Relaxed point defects in CsAgCO3 (Ibca)

Each is one defect in a periodic cell, named by the atoms that it adds and removes. Nearby atoms may have rearranged, and its site needn't be the most stable one. Unless it was free, the lattice is the bulk crystal's, which may come from another functional.

C in place of one O atom (Ag16C17Cs16O47, charge -2), loosely relaxed in r2SCAN:
96
Lattice="3.1064 3.1458 -10.8037 12.4255 0 0 6.2127 -12.5833 0" pbc="T T T"
Ag 10.799 -8.45 -10.767
Ag 14.009 -7.307 -10.762
Ag 17.169 -5.355 -10.771
Ag 7.732 -4.031 -10.789
Ag 10.762 -2.306 -10.78
Ag 13.937 -0.95 -10.771
Ag 7.834 -0.877 -10.782
Ag 10.945 0.868 -10.791
O 12.803 -0.605 -8.962
O 10.102 -5.538 -8.852
O 14.677 -4.256 -8.947
O 5.793 -2.544 -8.94
O 4.05 1.06 -8.907
O 8.544 2.355 -8.86
O 17.817 -8.676 -8.849
O 11.534 -8.622 -8.823
O 13.263 -7.137 -8.823
O 19.45 -7.079 -8.845
O 16.467 -5.643 -8.782
O 8.481 -3.936 -8.824
O 11.451 -2.425 -8.806
O 7.201 -0.765 -8.797
O 10.157 0.746 -8.843
O 14.651 2.409 -8.815
C 12.239 -1.537 -8.265
C 12.397 -7.878 -8.199
C 18.63 -7.876 -8.227
C 15.546 -4.888 -8.24
C 9.302 -4.737 -8.215
C 6.399 -1.636 -8.249
C 9.341 1.544 -8.228
C 3.148 1.68 -8.237
Cs 15.556 -1.598 -7.426
O 15.52 -4.8 -6.952
O 6.227 -1.581 -6.976
O 12.434 -1.592 -6.996
Cs 6.225 1.559 -6.96
Cs 9.303 -7.861 -6.873
O 12.398 -7.878 -6.917
Cs 15.509 -7.91 -6.895
O 18.627 -7.877 -6.946
Cs 6.206 -4.737 -6.895
O 9.322 -4.742 -6.933
Cs 12.446 -4.73 -6.927
O 9.322 1.54 -6.946
O 3.133 1.609 -6.948
Cs 12.441 1.579 -6.927
Cs 9.337 -1.609 -6.818
Cs 9.338 -11.016 -3.864
Cs 15.533 -11.026 -3.879
O 15.512 -7.857 -3.862
Cs 6.164 -7.824 -3.931
Cs 9.233 -4.886 -3.859
Cs 6.29 -1.604 -3.936
O 9.339 -1.541 -3.854
Cs 12.628 -1.366 -3.945
O 12.437 -11.06 -3.835
O 18.635 -10.905 -3.841
O 9.264 -7.965 -3.793
O 6.186 -4.715 -3.845
Cs 15.509 -4.61 -3.774
O 3.225 -1.499 -3.841
Cs 12.327 -7.951 -3.703
O 12.738 -5.159 -3.551
O 11.419 -3.521 -2.828
C 12.456 -11.076 -2.555
C 18.609 -10.919 -2.56
C 15.561 -7.891 -2.583
C 6.188 -4.718 -2.564
C 12.23 -4.486 -2.572
C 9.355 -1.563 -2.576
C 9.133 -7.951 -2.502
C 3.301 -1.488 -2.549
O 13.311 -11.852 -1.957
O 17.754 -10.151 -1.953
O 8.219 -8.771 -2.011
O 16.364 -7.064 -1.97
O 8.55 -2.38 -1.954
O 4.219 -0.687 -2.028
O 6.992 -11.711 -1.925
O 11.638 -10.305 -1.903
O 14.822 -8.744 -1.942
O 6.954 -5.563 -1.941
O 5.422 -3.876 -1.939
O 10.141 -0.742 -1.944
O 9.823 -7.194 -1.753
O 2.546 -2.201 -1.817
C 12.503 -4.773 -1.164
Ag 11.8 -6.645 -0.238
Ag 14.256 -5.467 -0.151
Ag 13.257 -2.888 -0.19
Ag 7.545 -8.589 -0.055
Ag 4.885 -0.875 -0.069
Ag 14.001 -11.706 0.001
Ag 17.049 -10.329 0.001
Ag 10.903 -0.989 -0.004

C in place of one O atom (Ag16C17Cs16O47, charge +1, atomic moments summing to 0.8 μB), loosely relaxed in r2SCAN:
96
Lattice="3.1064 3.1458 -10.8037 12.4255 0 0 6.2127 -12.5833 0" pbc="T T T"
Ag 10.838 -2.225 -10.8
Ag 4.725 0.917 -10.798
Ag 7.912 -0.861 -10.74
Ag 16.812 -2.196 -10.394
O 11.694 -8.661 -8.942
O 17.865 -8.666 -8.901
O 13.295 -7.028 -8.915
O 19.479 -7.048 -8.902
O 10.206 -5.504 -8.918
O 16.386 -5.51 -8.893
O 14.681 -3.995 -8.941
O 8.583 -3.894 -8.912
O 5.754 -2.45 -8.881
O 11.661 -2.373 -8.885
O 13.298 -0.782 -8.859
O 3.957 0.746 -8.877
O 10.211 0.766 -8.857
O 8.592 2.379 -8.899
O 14.76 2.356 -8.885
O 7.216 -0.712 -8.788
C 18.674 -7.859 -8.276
C 12.483 -7.847 -8.308
C 9.386 -4.705 -8.293
C 15.525 -4.743 -8.288
C 3.141 1.549 -8.256
C 9.384 1.574 -8.252
C 6.427 -1.565 -8.202
C 12.485 -1.603 -8.245
Cs 9.356 -7.877 -7.035
Cs 15.58 -7.878 -6.966
O 18.681 -7.862 -6.998
O 12.469 -7.847 -7.029
Cs 12.441 -4.756 -6.982
Cs 6.267 -4.737 -6.959
O 9.382 -4.721 -7.013
O 15.512 -4.716 -7.011
O 12.525 -1.636 -6.971
O 3.132 1.545 -6.98
Cs 6.265 1.587 -6.973
O 9.362 1.579 -6.976
Cs 9.421 -1.564 -6.885
Cs 15.638 -1.584 -6.924
O 6.337 -1.548 -6.93
Cs 12.467 1.594 -6.926
Cs 12.393 -7.999 -4.028
Cs 9.171 -4.773 -4.034
Cs 9.302 -11.054 -3.909
O 12.423 -11.057 -3.87
Cs 15.525 -11.014 -3.883
O 18.616 -11.041 -3.87
Cs 6.163 -7.884 -3.897
O 9.263 -7.915 -3.944
O 15.494 -7.835 -3.868
Cs 6.23 -1.584 -3.874
Cs 12.457 -1.546 -3.878
O 6.164 -4.744 -3.842
Cs 15.512 -4.711 -3.82
O 3.121 -1.597 -3.848
O 9.346 -1.602 -3.84
O 12.527 -5.128 -3.132
C 9.303 -7.904 -2.668
C 12.415 -11.025 -2.592
C 18.624 -11.025 -2.592
C 15.477 -7.845 -2.59
C 6.197 -4.732 -2.562
C 3.123 -1.583 -2.568
C 9.335 -1.576 -2.564
O 10.156 -7.101 -2.093
C 11.973 -4.731 -2.088
O 11.169 -3.692 -2.069
O 6.999 -11.838 -1.965
O 11.601 -10.198 -1.997
O 17.829 -10.201 -1.972
O 8.509 -8.685 -2.002
O 14.629 -8.631 -1.988
O 7.034 -5.521 -1.951
O 13.216 -11.815 -1.941
O 16.289 -7.062 -1.942
O 5.395 -3.929 -1.927
O 2.305 -2.38 -1.94
O 8.513 -2.373 -1.936
O 3.933 -0.779 -1.947
O 10.134 -0.758 -1.944
C 12.083 -5.284 -0.766
Ag 10.993 -7.165 -0.18
Ag 7.795 -11.669 -0.054
Ag 10.893 -10.297 -0.054
Ag 7.804 -8.527 -0.059
Ag 10.547 -3.814 -0.088
Ag 13.978 -11.654 -0.017
Ag 17.102 -10.319 -0.033
Ag 13.962 -8.53 -0.036
Ag 4.662 -7.199 -0.019
Ag 7.797 -2.242 -0.002
Ag 4.713 -0.922 -0.021
Ag 10.887 -0.847 -0.01

C in place of one O atom (Ag16C17Cs16O47, charge -1, atomic moments summing to 0.7 μB), loosely relaxed in r2SCAN:
96
Lattice="3.1064 3.1458 -10.8037 12.4255 0 0 6.2127 -12.5833 0" pbc="T T T"
Ag 10.812 -8.464 -10.768
Ag 14.006 -7.305 -10.769
Ag 15.078 -3.252 -10.798
Ag 7.876 -0.853 -10.798
Ag 16.326 -0.077 -10.798
Ag 13.906 2.259 -10.789
Ag 17.177 -5.456 -10.745
O 17.822 -8.707 -8.88
O 19.438 -7.092 -8.866
O 10.12 -5.566 -8.88
O 14.721 -4.136 -8.881
O 8.535 -3.929 -8.868
O 5.775 -2.526 -8.896
O 11.599 -2.406 -8.878
O 13.158 -0.743 -8.901
O 10.196 0.735 -8.881
O 3.936 0.934 -8.911
O 8.557 2.324 -8.917
O 11.552 -8.649 -8.828
O 13.266 -7.142 -8.829
O 16.471 -5.595 -8.777
O 7.224 -0.776 -8.822
O 14.595 2.376 -8.828
C 9.338 -4.742 -8.251
C 12.419 -1.603 -8.265
C 9.358 1.527 -8.275
C 12.405 -7.891 -8.204
C 18.628 -7.905 -8.25
C 15.57 -4.838 -8.204
C 6.429 -1.633 -8.238
C 3.075 1.63 -8.248
Cs 15.618 -1.589 -7.116
O 18.627 -7.914 -6.971
Cs 12.453 -4.758 -6.96
O 9.358 -4.734 -6.971
O 12.504 -1.652 -6.985
O 6.305 -1.572 -6.961
O 9.328 1.524 -6.995
O 3.11 1.618 -6.964
Cs 6.213 1.558 -7.007
Cs 9.302 -7.871 -6.893
O 12.402 -7.886 -6.921
Cs 15.513 -7.931 -6.921
Cs 6.248 -4.751 -6.919
O 15.53 -4.816 -6.92
Cs 9.42 -1.604 -6.904
Cs 12.43 1.515 -6.912
Cs 9.154 -4.819 -4.002
Cs 6.257 -1.555 -3.951
O 12.435 -10.966 -3.85
Cs 15.516 -11.011 -3.924
Cs 6.142 -7.859 -3.928
O 6.128 -4.721 -3.881
O 9.37 -1.558 -3.881
O 3.158 -1.494 -3.856
Cs 9.319 -10.96 -3.828
O 18.606 -11.006 -3.844
O 9.284 -7.84 -3.779
O 15.454 -7.839 -3.844
Cs 15.476 -4.592 -3.808
Cs 12.54 -1.566 -3.762
Cs 12.285 -7.817 -3.661
O 12.495 -4.789 -3.612
C 12.463 -11.011 -2.572
C 18.579 -10.984 -2.565
C 15.502 -7.871 -2.569
C 6.164 -4.717 -2.6
C 9.323 -1.562 -2.605
C 3.268 -1.491 -2.561
C 9.121 -7.815 -2.492
C 12.158 -4.529 -2.404
O 11.081 -3.784 -2.211
O 4.179 -0.665 -2.062
O 13.314 -11.813 -1.996
O 17.728 -10.191 -1.977
O 8.25 -8.694 -2.015
O 16.307 -7.039 -1.954
O 6.946 -5.552 -1.988
O 5.41 -3.87 -1.966
O 8.473 -2.351 -2.011
O 6.96 -11.759 -1.905
O 11.659 -10.245 -1.895
O 14.753 -8.711 -1.926
O 10.113 -0.759 -1.95
O 2.554 -2.231 -1.818
O 9.743 -7.005 -1.739
C 12.864 -4.953 -1.242
Ag 14.67 -5.576 -0.25
Ag 10.399 -3.876 -0.181
Ag 7.582 -8.588 -0.066
Ag 7.79 -5.459 -0.061
Ag 4.862 -0.873 -0.114
Ag 13.998 -11.717 -0.03
Ag 17.042 -10.341 -0.016
Ag 4.722 -7.209 -0.027
Ag 7.766 -2.266 -0.047

C in place of one O atom (Ag16C17Cs16O47, charge -3, atomic moments summing to 0.7 μB), loosely relaxed in r2SCAN:
96
Lattice="3.1064 3.1458 -10.8037 12.4255 0 0 6.2127 -12.5833 0" pbc="T T T"
Ag 10.753 -8.417 -10.758
Ag 13.993 -7.329 -10.762
Ag 7.469 -3.911 -10.784
Ag 10.805 -2.313 -10.754
Ag 7.674 -0.965 -10.765
Ag 13.827 -0.937 -10.795
O 17.875 -8.67 -8.888
O 19.468 -7.034 -8.858
O 14.678 -4.224 -8.901
O 12.867 -0.624 -8.86
O 10.194 0.727 -8.869
O 8.56 2.317 -8.902
O 11.509 -8.612 -8.819
O 13.229 -7.119 -8.836
O 16.433 -5.664 -8.817
O 10.162 -5.55 -8.811
O 8.629 -3.872 -8.824
O 11.493 -2.427 -8.769
O 4.076 1.016 -8.834
O 14.698 2.402 -8.804
O 5.513 -2.292 -8.735
O 7.136 -0.704 -8.721
C 18.658 -7.847 -8.255
C 9.365 1.52 -8.264
C 12.366 -7.855 -8.203
C 15.557 -4.897 -8.234
C 9.365 -4.716 -8.193
C 12.261 -1.546 -8.193
C 3.174 1.674 -8.196
C 6.282 -1.488 -8.109
Cs 15.513 -1.58 -7.209
Cs 15.513 -7.923 -6.992
O 18.637 -7.852 -6.974
Cs 6.223 -4.654 -6.991
O 9.346 1.529 -6.982
Cs 9.294 -7.845 -6.87
O 12.369 -7.842 -6.921
O 9.342 -4.763 -6.905
O 15.556 -4.827 -6.942
Cs 12.468 -4.728 -6.864
O 12.401 -1.599 -6.914
O 3.148 1.639 -6.904
Cs 6.253 1.631 -6.922
Cs 12.453 1.601 -6.932
Cs 9.319 -1.618 -6.848
O 6.242 -1.426 -6.814
O 15.432 -7.997 -4.083
Cs 6.169 -7.812 -3.985
Cs 15.534 -11.088 -3.934
O 18.644 -10.894 -3.865
Cs 9.229 -4.914 -3.85
Cs 6.305 -1.63 -3.886
O 9.376 -1.577 -3.868
O 3.232 -1.519 -3.875
Cs 12.639 -1.34 -3.902
O 12.429 -11.088 -3.834
Cs 9.333 -11.019 -3.835
O 9.241 -7.979 -3.78
O 6.196 -4.713 -3.818
Cs 15.547 -4.662 -3.8
Cs 12.296 -7.989 -3.677
O 12.786 -5.232 -3.492
O 11.455 -3.554 -2.917
C 15.54 -7.994 -2.796
C 12.46 -11.106 -2.556
C 18.587 -10.886 -2.583
C 12.24 -4.51 -2.57
C 9.384 -1.596 -2.59
C 3.294 -1.515 -2.579
C 9.098 -7.957 -2.487
C 6.196 -4.716 -2.532
O 16.381 -7.185 -2.244
O 14.801 -8.818 -2.11
O 13.325 -11.878 -1.966
O 17.721 -10.11 -2.012
O 8.176 -8.775 -2.002
O 8.585 -2.426 -1.976
O 4.199 -0.701 -2.049
O 6.954 -11.674 -1.921
O 11.64 -10.345 -1.896
O 6.969 -5.56 -1.915
O 5.433 -3.88 -1.902
O 2.538 -2.232 -1.858
O 10.147 -0.765 -1.948
O 9.783 -7.2 -1.738
C 12.465 -4.744 -1.144
Ag 14.435 -5.525 -0.347
Ag 16.984 -10.155 -0.055
Ag 11.899 -6.547 -0.105
Ag 4.864 -0.92 -0.096
Ag 14.057 -11.697 -0.032
Ag 7.544 -8.588 -0.03
Ag 14.221 -8.36 -0.002
Ag 13.232 -3.02 -0.042
Ag 7.9 -2.321 -0.001
Ag 10.944 -1.082 -0.006
